Relaxed point defects in BaPd2Zn3 (P6/mmm)

Each is one defect in a periodic cell, named by the atoms that it adds and removes. Nearby atoms may have rearranged, and its site needn't be the most stable one. Unless it was free, the lattice is the bulk crystal's, which may come from another functional.

One Ba vacancy (Ba8Pd18Zn27), relaxed in r2SCAN+rVV10:
53
Lattice="-8.6364 -4.9862 0 8.6364 -4.9862 0 0 0 12.0465" pbc="T T T"
Pd 0 -6.678 0
Ba -2.879 -4.986 0
Ba 2.879 -4.986 0
Pd -5.783 -3.339 0
Pd 0 -3.295 0
Pd 5.783 -3.339 0
Pd -2.854 -1.647 0
Pd 2.854 -1.647 0
Zn -1.442 -7.475 1.973
Zn 1.442 -7.475 1.973
Zn -5.752 -4.986 1.973
Zn 0 -4.986 1.987
Zn 5.752 -4.986 1.973
Zn -4.318 -2.493 1.987
Zn -1.442 -2.498 1.973
Zn 1.442 -2.498 1.973
Zn 4.318 -2.493 1.987
Ba 0 0 3.775
Pd 0 -6.648 3.995
Ba -2.879 -4.986 4.019
Ba 2.879 -4.986 4.019
Pd -5.757 -3.324 3.995
Pd 0 -3.325 3.995
Pd 5.757 -3.324 3.995
Pd -2.879 -1.662 3.995
Pd 2.879 -1.662 3.995
Zn -1.405 -7.539 6.023
Zn 1.405 -7.539 6.023
Zn -5.827 -4.986 6.023
Zn 0 -4.986 6.023
Zn 5.827 -4.986 6.023
Zn -4.318 -2.493 6.023
Zn 4.318 -2.493 6.023
Zn -1.405 -2.433 6.023
Zn 1.405 -2.433 6.023
Ba -2.879 -4.986 8.027
Ba 2.879 -4.986 8.027
Pd 0 -6.648 8.051
Pd -5.757 -3.324 8.051
Pd 0 -3.325 8.051
Pd 5.757 -3.324 8.051
Pd -2.879 -1.662 8.051
Pd 2.879 -1.662 8.051
Ba 0 0 8.271
Zn -1.442 -7.475 10.074
Zn 1.442 -7.475 10.074
Zn -5.752 -4.986 10.074
Zn 0 -4.986 10.06
Zn 5.752 -4.986 10.074
Zn -4.318 -2.493 10.06
Zn -1.442 -2.498 10.074
Zn 1.442 -2.498 10.074
Zn 4.318 -2.493 10.06
